Relaxed structures from a DFT study of Ge on Si's site next to a vacancy of Si in Si (Fd-3m)

They can include metastable forms, forms that only their symmetry keeps from distorting, and reference structures, such as a clean host or a free molecule. Many lattices were held, and may come from another functional. Learned potentials proposed many of the starting structures, and made any amorphous part.

A supercell with the defect (1 Ge and 214 Si atoms, charge +2), relaxed in r2SCAN:
215
Lattice="16.3327 0 0 0 0 16.3327 0 -16.3327 0" pbc="T T T"
Ge 0.633 -15.699 0.631
Si 6.127 -15.653 0.68
Si 11.547 -15.645 0.679
Si 3.393 -12.939 0.685
Si 8.844 -12.93 0.68
Si 14.281 -12.905 0.686
Si 0.68 -10.205 0.68
Si 6.121 -10.211 0.681
Si 11.565 -10.203 0.68
Si 3.403 -7.489 0.68
Si 8.849 -7.483 0.682
Si 14.291 -7.49 0.681
Si 0.688 -4.786 0.679
Si 6.129 -4.768 0.68
Si 11.573 -4.759 0.691
Si 3.428 -2.052 0.686
Si 8.842 -2.042 0.681
Si 14.224 -2.109 0.76
Si 4.761 -14.295 2.036
Si 10.199 -14.283 2.049
Si 15.603 -14.296 2.036
Si 2.038 -11.571 2.036
Si 7.484 -11.568 2.041
Si 12.918 -11.556 2.049
Si 4.764 -8.849 2.041
Si 10.206 -8.845 2.041
Si 15.652 -8.847 2.042
Si 2.05 -6.133 2.049
Si 7.488 -6.126 2.041
Si 12.934 -6.125 2.038
Si 4.777 -3.415 2.049
Si 10.208 -3.399 2.038
Si 15.696 -3.402 2.041
Si 2.036 -0.729 2.035
Si 7.485 -0.68 2.042
Si 12.931 -0.637 2.041
Si 8.844 -15.653 3.403
Si 3.391 -15.644 3.391
Si 14.285 -15.645 3.43
Si 0.689 -12.941 3.391
Si 6.123 -12.93 3.402
Si 11.566 -12.928 3.404
Si 3.403 -10.209 3.402
Si 8.845 -10.208 3.403
Si 14.29 -10.205 3.403
Si 0.68 -7.488 3.403
Si 6.125 -7.487 3.403
Si 11.567 -7.486 3.404
Si 3.405 -4.766 3.404
Si 8.847 -4.765 3.404
Si 14.281 -4.762 3.401
Si 11.57 -2.052 3.401
Si 0.688 -2.047 3.43
Si 6.127 -2.043 3.403
Si 2.036 -14.296 4.762
Si 7.485 -14.292 4.763
Si 12.917 -14.283 4.777
Si 4.762 -11.57 4.762
Si 10.206 -11.567 4.765
Si 15.644 -11.576 4.756
Si 2.041 -8.848 4.763
Si 7.485 -8.847 4.764
Si 12.93 -8.845 4.764
Si 4.765 -6.127 4.765
Si 10.209 -6.124 4.763
Si 15.658 -6.122 4.761
Si 2.05 -3.416 4.777
Si 7.487 -3.403 4.764
Si 12.934 -3.399 4.764
Si 4.756 -0.688 4.756
Si 10.21 -0.675 4.761
Si 15.652 -0.681 4.772
Si 0.68 -15.653 6.129
Si 11.566 -15.654 6.129
Si 6.121 -15.65 6.121
Si 3.403 -12.93 6.123
Si 8.846 -12.929 6.125
Si 14.291 -12.93 6.128
Si 0.683 -10.212 6.121
Si 6.125 -10.208 6.125
Si 11.568 -10.207 6.125
Si 3.403 -7.487 6.125
Si 8.846 -7.486 6.125
Si 14.288 -7.483 6.123
Si 0.679 -4.767 6.129
Si 6.125 -4.765 6.125
Si 11.568 -4.765 6.125
Si 3.402 -2.042 6.128
Si 8.849 -2.044 6.123
Si 14.291 -2.042 6.129
Si 4.763 -14.292 7.485
Si 10.207 -14.291 7.487
Si 15.652 -14.29 7.486
Si 2.041 -11.569 7.485
Si 7.485 -11.57 7.486
Si 12.93 -11.567 7.487
Si 4.763 -8.847 7.486
Si 10.208 -8.847 7.486
Si 15.649 -8.846 7.485
Si 2.041 -6.126 7.487
Si 7.486 -6.125 7.486
Si 12.93 -6.124 7.486
Si 4.765 -3.402 7.487
Si 10.208 -3.402 7.486
Si 15.652 -3.403 7.487
Si 2.042 -0.68 7.486
Si 7.486 -0.684 7.485
Si 12.929 -0.68 7.487
Si 3.403 -15.653 8.846
Si 14.291 -15.653 8.844
Si 8.849 -15.648 8.849
Si 0.68 -12.93 8.846
Si 6.125 -12.93 8.846
Si 11.568 -12.929 8.847
Si 3.403 -10.208 8.846
Si 8.846 -10.208 8.846
Si 14.289 -10.21 8.849
Si 0.685 -7.484 8.849
Si 6.125 -7.486 8.846
Si 11.568 -7.486 8.846
Si 3.404 -4.764 8.847
Si 8.847 -4.764 8.846
Si 14.291 -4.763 8.847
Si 0.68 -2.041 8.844
Si 6.123 -2.043 8.849
Si 11.57 -2.042 8.847
Si 2.047 -14.286 10.202
Si 7.487 -14.291 10.206
Si 12.935 -14.294 10.209
Si 4.765 -11.568 10.205
Si 10.209 -11.57 10.209
Si 15.656 -11.572 10.21
Si 2.041 -8.846 10.206
Si 7.486 -8.847 10.208
Si 12.93 -8.847 10.207
Si 4.763 -6.124 10.209
Si 10.208 -6.125 10.207
Si 15.646 -6.119 10.213
Si 2.039 -3.398 10.209
Si 7.486 -3.402 10.207
Si 12.927 -3.405 10.206
Si 4.761 -0.676 10.21
Si 10.214 -0.686 10.213
Si 15.653 -0.679 10.204
Si 0.683 -15.65 11.555
Si 6.128 -15.653 11.566
Si 11.578 -15.642 11.578
Si 3.404 -12.928 11.566
Si 8.847 -12.929 11.568
Si 14.285 -12.934 11.573
Si 0.68 -10.204 11.566
Si 6.125 -10.208 11.567
Si 11.569 -10.208 11.568
Si 3.403 -7.486 11.568
Si 8.847 -7.486 11.568
Si 14.291 -7.487 11.57
Si 0.691 -4.755 11.578
Si 6.125 -4.764 11.568
Si 11.569 -4.764 11.569
Si 3.399 -2.048 11.573
Si 8.846 -2.041 11.57
Si 14.292 -2.041 11.56
Si 4.776 -14.284 12.918
Si 10.208 -14.295 12.934
Si 15.679 -14.299 12.942
Si 2.049 -11.557 12.918
Si 7.486 -11.568 12.93
Si 12.935 -11.57 12.933
Si 4.764 -8.846 12.93
Si 10.209 -8.846 12.93
Si 15.652 -8.847 12.929
Si 2.038 -6.125 12.934
Si 7.487 -6.124 12.93
Si 12.926 -6.128 12.925
Si 4.763 -3.398 12.933
Si 10.204 -3.407 12.925
Si 2.033 -0.655 12.942
Si 7.486 -0.681 12.929
Si 15.632 -3.381 12.951
Si 12.952 -0.701 12.951
Si 8.842 -15.652 14.291
Si 3.425 -15.647 14.281
Si 14.279 -15.621 14.28
Si 0.686 -12.907 14.281
Si 6.126 -12.93 14.291
Si 11.574 -12.935 14.281
Si 3.403 -10.207 14.291
Si 8.849 -10.21 14.286
Si 14.291 -10.205 14.292
Si 0.68 -7.49 14.291
Si 6.123 -7.484 14.286
Si 11.57 -7.486 14.292
Si 3.398 -4.759 14.281
Si 8.846 -4.763 14.292
Si 14.297 -4.78 14.288
Si 0.71 -2.054 14.282
Si 6.127 -2.041 14.292
Si 11.553 -2.036 14.288
Si 2.037 -14.295 15.605
Si 4.759 -11.574 15.648
Si 10.212 -6.12 15.647
Si 12.938 -3.394 15.613
Si 7.485 -14.29 15.652
Si 12.942 -14.298 15.682
Si 10.211 -11.572 15.658
Si 15.653 -11.564 15.651
Si 2.043 -8.848 15.652
Si 7.486 -8.846 15.655
Si 12.929 -8.847 15.651
Si 4.76 -6.121 15.658
Si 15.653 -6.133 15.653
Si 2.035 -3.391 15.682
Si 7.486 -3.403 15.651
Si 4.768 -0.68 15.651
Si 10.199 -0.68 15.653
